Relaxed surfaces of Cs3LiGe4 (Pnma)

Miller indices refer to the conventional cell with roughly a = 8.4 Å, b = 10.2 Å, c = 13.3 Å. A slab's termination, or an adsorbate's site, needn't be the most stable one. Unless it was free, the lattice is the bulk crystal's, which may come from another functional.

A (001) slab (12 Cs, 16 Ge and 4 Li atoms), relaxed in r2SCAN:
32
Lattice="8.2115 0 0 0 10.2104 0 0 0 28.4458" pbc="T T F"
Cs 6.761 5.555 8.229
Cs 6.761 9.76 8.229
Cs 1.358 2.553 9.525
Ge 5.23 2.553 9.582
Ge 4.07 7.658 9.582
Ge 1.878 6.401 10.01
Ge 1.878 8.915 10.01
Li 4.095 5.15 10.852
Li 4.095 10.165 10.852
Ge 6.378 1.295 11.506
Ge 6.378 3.81 11.506
Ge 4.176 2.553 11.934
Ge 3.025 7.658 11.98
Cs 7.06 7.658 12.12
Cs 1.274 0.519 13.448
Cs 1.274 4.586 13.448
Cs 5.38 0.519 14.998
Cs 5.38 4.586 14.998
Cs 2.954 7.658 16.326
Ge 0.07 2.553 16.512
Ge 7.131 7.658 16.466
Ge 2.272 1.295 16.939
Ge 2.272 3.81 16.939
Li 8.201 5.15 17.594
Li 8.201 10.165 17.594
Ge 5.983 6.401 18.436
Ge 5.983 8.915 18.436
Ge 1.124 2.553 18.864
Cs 5.463 2.553 18.921
Ge 8.176 7.658 18.864
Cs 2.655 5.555 20.217
Cs 2.655 9.76 20.217

A (101) slab (24 Cs, 32 Ge and 8 Li atoms), relaxed in r2SCAN:
64
Lattice="10.2104 0 0 0 15.8322 0 0 0 29.7848" pbc="T T F"
Cs 2.553 4.796 8.483
Cs 5.426 1.07 8.795
Cs 9.89 1.07 8.795
Ge 6.421 4.648 9.172
Ge 8.895 4.648 9.172
Cs 2.553 13.767 9.519
Cs 5.34 8.342 9.683
Cs 9.975 8.342 9.683
Ge 7.658 11.227 9.911
Ge 6.403 13.45 9.926
Ge 8.913 13.45 9.926
Ge 7.658 3.046 10.81
Ge 2.553 10.546 10.846
Ge 2.553 2.034 11.325
Ge 7.658 5.57 11.278
Li 5.178 4.028 11.41
Li 10.138 4.028 11.41
Li 5.11 11.71 11.478
Li 10.206 11.71 11.478
Ge 2.553 4.578 11.926
Ge 7.658 12.67 12.07
Cs 5.687 15.737 12.694
Cs 9.629 15.737 12.694
Ge 2.553 12.146 12.917
Ge 1.294 9.885 12.961
Ge 3.811 9.885 12.961
Cs 7.658 9.048 13.303
Ge 1.299 2.925 13.409
Ge 3.806 2.925 13.409
Cs 0.507 6.59 14.389
Cs 4.598 6.59 14.389
Cs 7.658 3.37 14.572
Cs 2.553 15.517 15.212
Cs 5.612 12.298 15.396
Cs 9.703 12.298 15.396
Ge 6.404 0.13 16.376
Ge 8.911 0.13 16.376
Cs 2.553 9.84 16.482
Ge 6.4 9.002 16.824
Ge 8.916 9.002 16.824
Ge 7.658 6.741 16.868
Cs 0.581 3.15 17.091
Cs 4.524 3.15 17.091
Ge 2.553 6.217 17.715
Ge 7.658 14.31 17.859
Li 0.005 7.178 18.307
Li 5.101 7.178 18.307
Li 0.073 14.859 18.375
Li 5.033 14.859 18.375
Ge 7.658 1.022 18.46
Ge 2.553 13.317 18.507
Ge 7.658 8.341 18.939
Ge 2.553 0.01 18.975
Ge 1.297 5.437 19.859
Ge 3.808 5.437 19.859
Ge 2.553 7.66 19.874
Cs 0.235 10.545 20.102
Cs 4.87 10.545 20.102
Cs 7.658 5.12 20.266
Ge 1.315 14.24 20.613
Ge 3.79 14.24 20.613
Cs 0.321 1.985 20.989
Cs 4.784 1.985 20.989
Cs 7.658 14.091 21.301

A (011) slab (24 Cs, 32 Ge and 8 Li atoms), relaxed in r2SCAN:
64
Lattice="8.2115 0 0 0 16.9553 0 0 0 32.683" pbc="T T F"
Li 7.72 3.97 8.027
Ge 6.033 12.094 9.285
Cs 0.918 14.103 9.417
Cs 3.091 5.842 9.476
Ge 7.001 5.88 9.527
Ge 5.846 3.492 9.576
Ge 5.171 14.416 9.691
Cs 3.333 0.766 9.833
Cs 0.95 9.949 10.009
Ge 0.03 3.794 10.578
Ge 3.993 12.369 10.77
Cs 5.426 8.965 11.102
Cs 7.044 0.266 11.262
Ge 6.144 4.802 11.666
Ge 6.313 13.119 11.65
Li 0.073 6.258 12.19
Li 4.167 14.647 12.272
Ge 2.289 7.628 12.737
Ge 1.949 16.083 12.889
Cs 2.845 3.609 13.088
Cs 1.308 12.215 13.407
Ge 0.061 8.613 13.6
Ge 4.148 0.185 13.677
Cs 5.271 11.07 14.415
Cs 7.058 2.66 14.477
Ge 1.131 6.593 14.826
Ge 2.259 8.898 14.893
Ge 1.928 0.544 14.959
Cs 5.341 6.636 15.015
Cs 7.058 15.089 15.003
Ge 3.1 15.2 15.027
Li 0.033 9.25 16.304
Li 4.138 0.718 16.379
Cs 1.235 3.333 17.668
Ge 6.034 9.425 17.724
Ge 7.206 11.724 17.656
Cs 2.953 11.835 17.68
Ge 6.365 1.07 17.79
Ge 5.237 3.375 17.857
Cs 2.952 7.309 18.206
Cs 1.165 15.854 18.268
Ge 0.042 9.783 19.006
Ge 4.166 1.355 19.083
Cs 5.413 14.709 19.276
Cs 6.951 6.36 19.595
Ge 6.054 10.841 19.794
Ge 6.395 2.34 19.946
Li 0.061 12.276 20.411
Li 4.178 3.711 20.493
Ge 2.038 5.167 21.017
Ge 2.207 13.805 21.032
Cs 2.938 9.702 21.421
Cs 1.32 1.004 21.581
Ge 8.099 14.555 21.913
Ge 4.136 6.174 22.105
Cs 5.056 0.019 22.674
Cs 7.439 9.202 22.85
Ge 1.065 12.508 22.992
Ge 1.74 6.476 23.107
Ge 2.895 4.088 23.156
Cs 7.196 4.126 23.207
Cs 5.023 12.821 23.266
Ge 1.927 14.829 23.398
Li 3.614 5.998 24.656
